Relaxed surfaces of YCuO2 (C2/m)

Miller indices refer to the conventional cell with roughly a = 18.0 Å, b = 3.5 Å, c = 8.3 Å, beta = 103.4°. A slab's termination, or an adsorbate's site, needn't be the most stable one. Unless it was free, the lattice is the bulk crystal's, which may come from another functional.

A (310) slab (16 Cu, 32 O and 16 Y atoms), relaxed in r2SCAN+U:
64
Lattice="8.5028 0 0 -2.1894 10.1976 0 0 0 26.3257" pbc="T T F"
O 6.349 0.2 7.978
O -0.318 3.023 8.017
O 4.495 2.99 7.973
O 2.092 0.3 8.076
Cu 6.337 3.192 8.074
Y 4.23 0.929 8.396
Y -0.042 0.953 8.413
Cu -0.211 4.626 8.832
Cu 4.34 4.584 8.796
Y 4.162 8.423 8.932
Y -0.103 8.474 8.966
O 2.031 8.894 9.222
O 6.279 8.962 9.244
Cu 6.296 5.97 9.443
O -0.321 6.305 9.579
O 4.403 6.257 9.557
O 4.45 1.184 10.629
O 8.224 1.221 10.65
Cu 6.334 1.512 10.701
O 4.154 8.691 11.113
O -0.095 8.776 11.156
Cu -0.195 2.821 11.544
Cu 4.322 2.78 11.526
Y 2.042 9.307 11.516
Y 6.267 9.334 11.53
Y -0.1 6.506 11.838
Y 4.161 6.475 11.822
O 2.028 7.072 12.185
O 6.284 7.14 12.226
Cu 6.296 4.094 12.348
O 4.416 4.313 12.531
O -0.332 4.353 12.548
O 2.267 9.514 13.778
O 6.021 9.555 13.795
Cu 4.142 9.773 13.978
O 4.153 6.727 14.1
O -0.093 6.795 14.141
Y 2.035 7.361 14.487
Y 6.277 7.392 14.504
Cu 4.319 0.848 14.782
Cu 8.305 0.89 14.799
Y 4.171 4.533 14.796
Y -0.108 4.561 14.81
O 2.029 5.091 15.169
O 6.284 5.176 15.213
Cu 6.293 2.158 15.625
O 4.403 2.449 15.675
O -0.326 2.486 15.697
O 2.256 7.562 16.746
O 6.035 7.61 16.769
Cu 4.142 7.898 16.883
O 4.158 4.905 17.082
O -0.096 4.973 17.104
Y 2.037 5.393 17.36
Y 6.276 5.444 17.394
Cu 2.146 9.241 17.493
Cu 6.097 9.283 17.529
Y -0.106 2.741 17.93
Y 4.166 2.716 17.913
O 2.032 3.37 18.25
Cu 6.29 0.477 18.252
O 4.442 0.646 18.309
O 6.278 3.469 18.348
O 8.132 0.679 18.353

A (001) slab (8 Cu, 16 O and 8 Y atoms), relaxed in r2SCAN+U:
32
Lattice="3.5544 0 0 1.7772 8.9642 0 0 0 29.942" pbc="T T F"
O 3.554 6.067 7.724
Y 1.777 4.839 8.103
O 3.554 3.385 8.569
Cu 3.554 1.594 8.921
O 1.777 8.802 9.442
Y 3.554 7.363 9.525
O 1.777 5.944 9.928
Cu 3.554 3.562 10.464
Cu 3.554 0.542 11.204
O 3.554 7.141 11.793
O 3.554 4.275 12.229
Y 1.777 5.734 12.161
Cu 3.554 2.525 12.759
O 3.554 0.724 13.095
Y 3.554 8.366 13.666
O 1.777 6.916 14.052
O 3.554 8.278 15.89
Y 1.777 6.829 16.276
O 3.554 5.506 16.847
Cu 3.554 3.705 17.183
O 3.554 1.955 17.713
Y 1.777 0.496 17.781
O 1.777 8.053 18.15
Cu 3.554 5.688 18.738
Cu 3.554 2.668 19.478
O 1.777 0.286 20.014
Y 1.777 7.831 20.417
O 3.554 6.392 20.5
Cu 3.554 4.636 21.021
O 3.554 2.845 21.373
Y 1.777 1.391 21.839
O 3.554 0.163 22.218

A (100) slab (16 Cu, 32 O and 16 Y atoms), relaxed in r2SCAN+U with the first 24 atoms held:
64
Lattice="7.1089 0 0 0 8.5028 0 0 0 31.154" pbc="T T F"
O 0 2.096 12.448
O 3.554 2.096 12.448
O 0 6.343 12.365
O 3.554 6.343 12.365
Y 0 4.225 13.089
Y 3.554 4.225 13.089
Y 0 8.465 13.125
Y 3.554 8.465 13.125
O 1.777 4.457 14.515
O 5.332 4.457 14.515
O 1.777 8.213 14.563
O 5.332 8.213 14.563
Cu 1.777 6.333 14.811
Cu 5.332 6.333 14.811
Cu 1.777 4.334 16.343
Cu 5.332 4.334 16.343
Cu 1.777 8.293 16.391
Cu 5.332 8.293 16.391
Cu 1.777 6.294 17.922
Cu 5.332 6.294 17.922
O 1.777 4.414 18.171
O 5.332 4.414 18.171
O 1.777 8.169 18.218
O 5.332 8.169 18.218
Cu 4.044 2.813 8.189
Cu 6.62 5.638 8.156
Cu 4.391 5.101 8.332
Cu 6.272 3.354 8.362
Cu 7.093 0.15 9.185
Cu 3.568 8.317 9.183
O 3.582 6.469 9.403
O 3.491 1.636 9.511
O 7.077 1.993 9.45
O 0.064 6.826 9.467
Y 1.751 2.075 10.925
Y 1.799 6.366 10.892
Y 5.348 6.37 10.946
Y 5.312 2.071 10.981
O 1.778 4.217 11.567
O 5.331 4.217 11.617
O 1.776 8.474 11.683
O 5.332 8.473 11.7
Y 0 4.138 19.638
Y 3.554 4.138 19.638
Y 0 8.404 19.691
Y 3.554 8.404 19.691
O 0 2.016 20.292
O 3.554 2.016 20.292
O 0 6.274 20.333
O 3.554 6.274 20.333
O 1.777 4.142 21.037
O 5.332 4.142 21.037
O 1.777 8.399 21.168
O 5.332 8.399 21.168
Y 1.777 2.041 21.843
Y 5.332 2.041 21.843
Y 1.777 6.25 21.853
Y 5.332 6.25 21.853
O 0 2.395 23.179
O 3.554 2.395 23.179
O 0 5.891 23.195
O 3.554 5.891 23.195
Cu 0 4.142 23.506
Cu 3.554 4.142 23.506

A (510) slab (20 Cu, 40 O and 20 Y atoms), relaxed in r2SCAN+U:
80
Lattice="8.5028 0 0 -2.1894 12.4309 0 0 0 27.7623" pbc="T T F"
O 6.354 5.682 8.431
O 2.103 5.82 8.559
Cu 0.078 1.178 8.869
Y 6.379 3.526 8.878
Y 2.101 3.6 8.945
O 6.728 1.169 8.966
O 1.868 1.422 9.044
Y 4.238 6.308 9.002
Y -0.041 6.354 9.03
O 4.438 8.468 8.993
Cu 4.975 11.671 8.964
O -0.39 8.471 9.063
Cu 6.279 8.703 9.072
O -0.031 4.036 9.318
O 4.247 3.958 9.268
Cu 4.273 9.78 10.205
Cu -0.274 9.811 10.272
O 6.356 3.315 11.049
Cu 6.249 11.012 11.149
Y 2.097 1.023 11.211
O 2.109 3.437 11.155
O 4.46 6.068 11.226
Y 6.358 1.025 11.276
O -0.279 6.1 11.265
Cu 6.339 6.327 11.393
O 4.342 11.151 11.433
O -0.372 11.216 11.469
Y 4.239 3.824 11.609
Y -0.026 3.858 11.631
O 4.225 1.515 11.728
O -0.018 1.579 11.807
Cu -0.21 7.412 12.547
Cu 4.331 7.362 12.52
O 6.35 0.743 13.523
O 2.103 0.799 13.583
Cu 6.287 8.44 13.673
Y -0.095 10.919 13.708
Y 4.14 10.888 13.712
O 4.471 3.52 13.855
O -0.286 3.561 13.893
O -0.347 8.637 13.907
O 4.41 8.597 13.869
Y 4.22 1.238 14.055
Y -0.015 1.27 14.05
Cu 6.34 3.718 14.09
O 2.021 11.359 14.179
O 6.277 11.414 14.239
Cu 4.334 4.745 15.215
Cu -0.207 4.795 15.243
O -0.101 10.642 16.034
O 4.142 10.578 15.955
Y 4.15 8.299 16.132
Y -0.115 8.334 16.153
O 4.496 0.942 16.293
O 8.285 1.006 16.329
Cu 6.288 5.83 16.37
O -0.335 6.089 16.536
O 4.403 6.057 16.497
Y 6.269 11.132 16.486
Cu 6.378 1.146 16.614
O 2.015 8.72 16.607
Y 2.027 11.134 16.551
O 6.271 8.843 16.713
Cu 4.398 2.346 17.49
Cu -0.149 2.377 17.557
O 4.156 8.121 18.444
O -0.123 8.199 18.494
Cu 6.348 3.454 18.69
O 4.514 3.687 18.699
Y 4.165 5.804 18.733
O 2.256 10.735 18.718
Cu 7.652 0.487 18.798
O -0.314 3.69 18.769
Y -0.114 5.849 18.761
Y 2.023 8.558 18.817
O 5.899 10.989 18.796
Y 6.248 8.631 18.885
Cu 4.047 10.98 18.893
O 2.021 6.338 19.204
O 6.273 6.476 19.331

A (510) slab (20 Cu, 40 O and 20 Y atoms), relaxed in r2SCAN+U with the first 27 atoms held:
80
Lattice="8.5028 0 0 -2.1894 12.4309 0 0 0 26.8772" pbc="T T F"
Cu 4.334 4.791 11.736
Cu -0.21 4.825 11.771
O 4.154 10.63 12.621
O -0.093 10.687 12.68
Y 4.162 8.346 12.828
O 4.457 0.973 12.915
O 8.213 1.006 12.949
Cu 6.294 5.896 12.865
Y -0.101 8.371 12.853
O 4.414 6.07 13.043
Cu 6.333 1.18 13.127
O -0.333 6.103 13.077
Y 2.035 11.136 13.139
Y 6.276 11.161 13.164
O 2.028 8.819 13.312
O 6.284 8.877 13.371
Cu 4.334 2.251 14.222
Cu -0.21 2.284 14.256
O 4.154 8.089 15.107
O -0.093 8.146 15.166
Y -0.101 5.83 15.339
Y 4.162 5.805 15.314
Cu 6.294 3.355 15.351
O 2.268 10.863 15.401
O 6.023 10.896 15.435
O 4.414 3.529 15.528
O -0.333 3.562 15.562
O 6.348 3.209 7.609
O 2.093 3.255 7.689
Y 2.074 1.013 8.014
Y 6.368 0.992 7.993
Cu 6.291 11.036 7.96
O 4.478 11.243 8.116
O -0.403 11.267 8.145
Y -0.026 3.798 8.187
Y 4.216 3.759 8.165
O 4.489 5.875 8.23
O -0.341 5.914 8.255
Cu 6.324 6.04 8.334
O 4.22 1.406 8.378
O -0.031 1.52 8.437
Cu 4.331 7.205 9.425
Cu -0.219 7.242 9.454
O 2.096 0.836 10.227
O 6.345 0.782 10.192
Y -0.114 10.882 10.29
Y 4.177 10.863 10.269
O 4.449 3.503 10.425
Cu 6.292 8.394 10.378
O -0.281 3.544 10.458
Cu 6.333 3.744 10.549
O -0.332 8.638 10.642
O 4.406 8.607 10.608
Y 4.22 1.239 10.663
Y -0.03 1.274 10.692
O 2.027 11.359 10.836
O 6.286 11.428 10.929
Y 2.03 8.608 15.582
Y 6.281 8.63 15.605
O 2.029 6.251 15.827
Cu 4.142 11.031 15.771
O 6.286 6.318 15.899
Cu 2.118 12.213 16.657
Cu 6.13 12.24 16.696
O 4.161 5.619 17.64
O -0.095 5.647 17.669
Y -0.119 3.247 17.773
Y 4.189 3.233 17.751
O 4.467 1.09 17.893
O 8.118 1.106 17.936
O 2.3 8.376 17.908
Cu 6.294 0.577 17.97
Y 2.029 6.025 17.994
Y 6.287 6.074 18.043
Cu 4.139 8.305 18.031
O 5.979 8.42 17.952
Cu 2.913 10.362 17.999
Cu 5.348 10.378 18.021
O 2.037 3.807 18.211
O 6.28 3.876 18.351

A (51-1) slab (20 Cu, 40 O and 20 Y atoms), relaxed in r2SCAN+U with the first 30 atoms held:
80
Lattice="9.2159 0 0 3.7687 11.3863 0 0 0 27.6883" pbc="T T F"
Y 7.716 8.318 11.628
O 9.68 9.338 11.841
O 7.037 10.521 11.916
Y 5.232 0.155 12.128
Cu 8.3 4.748 12.445
O 4.762 2.36 12.527
O 3.351 7.258 12.657
Cu 6.492 3.053 12.888
Y 11.648 9.353 12.906
O 4.39 10.461 13.04
O 7.187 0.13 13.22
Y 9.145 1.238 13.354
Cu 5.086 7.537 13.371
O 8.226 3.332 13.602
O 6.816 8.23 13.732
Cu 3.277 5.843 13.814
Y 6.345 10.436 14.132
O 4.54 0.07 14.344
O 1.897 1.253 14.419
Y 3.862 2.273 14.632
Cu 6.93 6.866 14.949
O 3.391 4.479 15.031
O 11.196 9.377 15.161
Y 6.509 0.084 15.409
Cu 5.121 5.172 15.392
O 8.467 1.193 15.544
O 5.816 2.248 15.723
Y 7.774 3.356 15.858
Cu 3.715 9.655 15.875
O 6.856 5.45 16.106
O 6.128 3.153 7.812
O 7.225 6.381 7.955
Y 5.482 5.22 8.063
O 4.563 7.181 8.234
Cu 7.909 3.337 8.312
Y 6.301 8.466 8.45
Cu 0.672 0.698 8.508
O 5.429 10.506 8.637
O 9.537 4.067 8.836
Cu 6.056 1.692 8.887
Y 9.049 6.178 9.17
O 10.895 7.261 9.438
O 8.341 8.485 9.435
Y 10.327 9.373 9.726
Cu 9.703 2.653 9.939
O 6.177 0.226 10.007
O 4.756 5.15 10.166
Cu 7.938 0.905 10.301
Y 3.697 7.214 10.282
O 5.738 8.312 10.555
O 12.3 9.391 10.713
Y 5.063 10.474 10.851
Cu 6.442 5.456 10.954
O 0.418 1.244 11.116
O 8.192 6.127 11.24
Cu 4.666 3.711 11.297
O 5.452 10.328 16.242
Cu 11.117 7.933 16.26
Y 1.188 1.144 16.687
O 3.2 2.12 16.864
O 9.757 3.382 16.911
Y 2.593 4.306 17.254
O 11.203 6.459 17.328
Cu 5.448 8.941 17.445
O 6.067 0.135 17.707
Y 5.192 2.217 17.831
Cu 3.751 7.038 17.76
O 7.12 3.272 18.036
O 4.561 4.268 18.238
Cu 7.886 0.398 18.328
Y 6.378 5.479 18.291
O 5.427 7.429 18.418
Cu 3.094 9.233 18.428
O 9.496 1.175 18.716
Cu 10.075 9.969 18.661
Y 9.099 3.331 19.014
O 1.686 4.487 19.296
O 8.286 5.527 19.322
Y 10.176 6.505 19.292
O 10.784 8.56 19.539

A (20-3) slab (32 Cu, 64 O and 32 Y atoms), relaxed in r2SCAN+U with the first 48 atoms held:
128
Lattice="7.1089 0 0 1.7772 26.1499 0 0 0 26.4145" pbc="T T F"
O 3.554 15.355 11.41
O 7.109 15.355 11.41
Cu 3.554 17.184 11.465
Cu 7.109 17.184 11.465
Y 1.777 20.437 11.597
Y 5.332 20.437 11.597
O 3.554 18.997 11.723
O 7.109 18.997 11.723
O 3.554 21.93 11.7
O 7.109 21.93 11.7
O 1.777 3.591 12.348
O 5.332 3.591 12.348
O 1.777 6.523 12.325
O 5.332 6.523 12.325
Y 3.554 5.084 12.451
Y 7.109 5.084 12.451
Cu 1.777 8.336 12.583
Cu 5.332 8.336 12.583
O 1.777 10.165 12.638
O 5.332 10.165 12.638
Y 3.554 11.581 12.997
Y 7.109 11.581 12.997
O 1.777 13.025 13.111
O 5.332 13.025 13.111
Cu 3.554 15.464 13.303
Cu 7.109 15.464 13.303
Cu 3.554 18.564 13.571
Cu 7.109 18.564 13.571
O 1.777 21.002 13.763
O 5.332 21.002 13.763
Y 3.554 22.447 13.878
Y 7.109 22.447 13.878
O 1.777 23.862 14.236
O 5.332 23.862 14.236
Cu 1.777 25.691 14.291
Cu 5.332 25.691 14.291
Y 1.777 2.794 14.423
Y 5.332 2.794 14.423
O 3.554 1.355 14.55
O 7.109 1.355 14.55
O 3.554 4.287 14.527
O 7.109 4.287 14.527
O 3.554 12.098 15.174
O 7.109 12.098 15.174
O 3.554 15.03 15.151
O 7.109 15.03 15.151
Y 1.777 13.591 15.278
Y 5.332 13.591 15.278
Cu 8.577 24.881 7.735
Cu 6.337 25.474 7.845
Cu 4.168 1.925 7.918
Cu 6.308 0.984 8.085
O 5.183 3.791 8.079
O 1.741 3.955 8.131
Y 7.043 5.174 8.302
Y 3.476 5.264 8.363
O 5.304 6.703 8.544
O 1.661 6.728 8.559
Cu 1.698 8.573 8.632
Cu 5.328 8.556 8.625
O 1.767 10.388 8.879
O 5.331 10.376 8.878
Y 3.551 11.945 8.9
Y 7.106 11.951 8.897
O 1.776 13.222 8.906
O 5.326 13.22 8.906
O 5.37 24.213 9.159
O 1.932 24.132 9.436
O 1.797 21.369 9.572
O 5.387 21.36 9.585
Y 3.61 22.616 9.643
Y 7.136 22.646 9.668
Cu 5.05 25.968 9.683
O 3.476 1.627 9.873
O 7.081 1.594 9.877
Cu 2.071 25.923 9.87
Y 1.733 2.972 10.177
Y 5.296 2.95 10.286
O 7.033 4.449 10.278
O 3.541 4.465 10.308
Cu 1.702 6.922 10.467
Cu 5.337 6.914 10.46
Cu 1.771 10.001 10.737
Cu 5.333 9.995 10.735
O 3.553 12.483 10.956
O 7.107 12.484 10.956
Y 1.777 13.946 11.028
Y 5.33 13.945 11.028
Cu 3.554 16.842 15.401
Cu 7.109 16.842 15.401
O 3.554 18.675 15.467
O 7.109 18.675 15.467
Y 1.777 20.07 15.853
Y 5.332 20.07 15.853
O 3.554 21.543 15.913
O 7.109 21.543 15.912
Cu 1.777 24.006 16.14
Cu 5.332 24.006 16.14
Cu 3.555 0.969 16.411
Cu 7.109 0.969 16.411
O 1.776 3.39 16.542
O 5.332 3.388 16.54
Y 3.554 4.961 16.713
Y 7.109 4.961 16.714
O 1.777 6.316 16.758
O 5.332 6.315 16.758
Cu 1.777 8.091 16.964
Cu 5.331 8.09 16.964
Y 3.554 11.308 17.17
Y 7.109 11.308 17.17
O 1.777 9.841 17.253
O 5.332 9.841 17.253
O 1.777 12.644 17.267
O 5.332 12.644 17.267
O 1.777 20.765 17.961
O 5.332 20.765 17.961
Y 3.555 22.046 17.986
Y 7.109 22.046 17.986
O 1.777 23.584 17.992
O 5.332 23.584 17.993
Cu 1.778 25.402 18.232
Cu 5.331 25.402 18.232
O 3.554 1.075 18.297
O 7.109 1.075 18.297
Y 1.777 2.649 18.521
Y 5.332 2.649 18.52
O 3.555 3.886 18.698
O 7.108 3.887 18.699

A (511) slab (20 Cu, 40 O and 20 Y atoms), relaxed in r2SCAN+U:
80
Lattice="9.2159 0 0 1.4073 12.5435 0 0 0 25.7796" pbc="T T F"
O 2.391 10.038 7.735
O 9.889 6.038 7.774
O 3.354 6.905 7.772
Y 2.44 4.781 7.941
Y 1.592 8.018 7.937
O 2.015 2.627 7.978
Cu 3.632 1.878 8.325
Cu 4.16 9.863 8.303
Cu 5.615 12.135 8.74
O 5.699 8.991 8.902
O 5.261 1.316 8.989
O 4.393 4.621 8.976
O 6.927 5.653 8.959
Y 5.145 6.867 9.025
Cu 2.193 11.363 8.954
Y 6.289 3.532 9.059
Y 8.948 5.677 9.753
O 8.33 3.382 9.915
Y 1.123 2.351 10.01
O 1.748 4.601 10.025
O 10.021 7.749 9.988
Cu 5.747 10.235 10.202
O 0.736 0.1 10.283
Cu 3.891 11.952 10.622
Cu 2.466 7.352 10.824
O 5.709 3.394 11.149
Y 3.704 4.452 11.142
O 4.232 6.697 11.082
O 3.048 2.3 11.241
Y 4.992 1.186 11.292
Cu 9.899 9.061 11.256
O 5.585 11.583 11.441
O 8.541 5.442 12.064
Y 7.716 3.306 12.151
O 6.984 1.075 12.271
O 0.407 2.209 12.254
Y 8.976 0.024 12.363
Cu 4.3 7.964 12.427
O 9.959 10.318 12.573
Cu 1.053 5.133 12.78
Cu 2.444 9.578 12.999
O 2.754 4.392 13.207
Y 2.33 2.143 13.416
Cu 8.413 6.747 13.353
O 4.322 1.092 13.508
O 3.09 12.501 13.526
Y 4.997 11.405 13.628
O 4.173 9.268 13.716
O 7.128 3.128 14.339
Y 6.314 0.981 14.488
Cu 2.814 5.649 14.524
O 9.665 12.411 14.539
Y 9.01 10.258 14.638
O 7.004 11.316 14.631
O 8.481 8.013 14.697
Cu 1.032 7.358 14.956
Cu 8.822 2.758 15.158
O 1.354 2.066 15.497
Cu 6.967 4.475 15.577
O 2.693 6.962 15.792
O 1.749 10.109 15.755
Y 2.374 12.359 15.769
O 4.383 11.328 15.865
Y 3.765 9.033 16.027
Y 6.425 11.179 16.721
O 6.045 0.851 16.79
Cu 1.304 3.347 16.826
Y 7.568 7.844 16.755
O 5.786 9.058 16.82
O 8.32 10.09 16.804
O 7.015 5.719 16.878
Cu 7.098 2.575 17.039
Cu 7.674 0.288 17.455
Cu 8.553 4.847 17.477
Y 1.905 6.692 17.843
Y 10.274 9.929 17.839
O 1.482 12.083 17.801
O 1.106 4.672 18.045
O 9.359 7.805 18.008
O 2.824 8.672 18.005

A (20-3) slab (32 Cu, 64 O and 32 Y atoms), relaxed in r2SCAN+U with the first 48 atoms held:
128
Lattice="7.1089 0 0 1.7772 26.1499 0 0 0 26.6061" pbc="T T F"
O 3.554 15.355 11.41
O 7.109 15.355 11.41
Cu 3.554 17.184 11.465
Cu 7.109 17.184 11.465
Y 1.777 20.437 11.597
Y 5.332 20.437 11.597
O 3.554 18.997 11.723
O 7.109 18.997 11.723
O 3.554 21.93 11.7
O 7.109 21.93 11.7
O 1.777 3.591 12.348
O 5.332 3.591 12.348
O 1.777 6.523 12.325
O 5.332 6.523 12.325
Y 3.554 5.084 12.451
Y 7.109 5.084 12.451
Cu 1.777 8.336 12.583
Cu 5.332 8.336 12.583
O 1.777 10.165 12.638
O 5.332 10.165 12.638
Y 3.554 11.581 12.997
Y 7.109 11.581 12.997
O 1.777 13.025 13.111
O 5.332 13.025 13.111
Cu 3.554 15.464 13.303
Cu 7.109 15.464 13.303
Cu 3.554 18.564 13.571
Cu 7.109 18.564 13.571
O 1.777 21.002 13.763
O 5.332 21.002 13.763
Y 3.554 22.447 13.878
Y 7.109 22.447 13.878
O 1.777 23.862 14.236
O 5.332 23.862 14.236
Cu 1.777 25.691 14.291
Cu 5.332 25.691 14.291
Y 1.777 2.794 14.423
Y 5.332 2.794 14.423
O 3.554 1.355 14.55
O 7.109 1.355 14.55
O 3.554 4.287 14.527
O 7.109 4.287 14.527
O 3.554 12.098 15.174
O 7.109 12.098 15.174
O 3.554 15.03 15.151
O 7.109 15.03 15.151
Y 1.777 13.591 15.278
Y 5.332 13.591 15.278
Cu 2.974 2.193 7.891
O 1.87 3.859 8.028
Cu 0.814 1.205 8.055
O 5.314 3.991 8.124
Y 7.128 5.223 8.308
Y 3.6 5.336 8.387
Cu 3.476 25.159 8.466
O 1.758 6.73 8.55
O 5.413 6.756 8.564
Cu 1.755 8.585 8.625
Cu 5.391 8.604 8.631
O 1.774 10.397 8.876
O 5.339 10.411 8.878
Y 3.556 11.981 8.894
Y 7.11 11.986 8.891
O 1.781 13.245 8.902
O 5.331 13.246 8.903
O 5.175 24.198 9.17
O 1.826 24.157 9.293
Cu 5.452 25.996 9.405
O 1.727 21.361 9.572
O 5.358 21.366 9.578
Y 3.544 22.554 9.643
O 3.609 1.649 9.73
Y 7.098 22.676 9.654
Cu 8.667 25.918 9.666
O 7.081 1.602 9.874
Y 5.343 2.98 10.156
Y 1.776 2.956 10.287
O 7.163 4.444 10.272
O 3.528 4.461 10.307
Cu 1.742 6.962 10.468
Cu 5.398 6.967 10.475
Cu 1.774 10.021 10.736
Cu 5.337 10.028 10.738
O 7.11 12.482 10.95
O 3.555 12.48 10.95
Y 1.778 13.956 11.045
Y 5.332 13.956 11.044
Cu 3.555 16.844 15.398
Cu 7.109 16.844 15.398
O 3.554 18.687 15.472
O 7.109 18.687 15.472
Y 1.778 20.065 15.85
Y 5.331 20.065 15.85
O 3.554 21.56 15.912
O 7.109 21.556 15.915
Cu 1.767 24.006 16.141
Cu 5.342 24.006 16.141
Cu 3.667 0.942 16.405
Cu 6.996 0.942 16.405
O 1.777 3.364 16.527
O 5.332 3.409 16.6
Y 3.584 4.998 16.675
Y 7.08 4.998 16.676
O 5.332 6.276 16.749
Cu 5.331 8.096 17.001
O 1.778 6.23 17.184
O 5.332 9.866 17.246
Y 3.554 11.3 17.181
Y 7.11 11.3 17.181
Cu 1.778 8.083 17.269
O 1.777 9.868 17.335
O 1.777 12.664 17.256
O 5.332 12.662 17.264
O 1.782 20.784 17.964
O 5.327 20.784 17.963
Y 7.109 22.046 17.986
Y 3.554 22.06 17.98
O 1.766 23.614 17.997
O 5.343 23.614 17.997
Cu 5.418 25.427 18.238
Cu 8.799 25.427 18.238
O 3.657 1.12 18.31
O 7.006 1.12 18.31
Y 1.777 2.47 18.417
Y 5.332 2.726 18.585
O 3.452 3.944 18.786
O 7.212 3.944 18.786
Cu 1.778 5.203 18.959
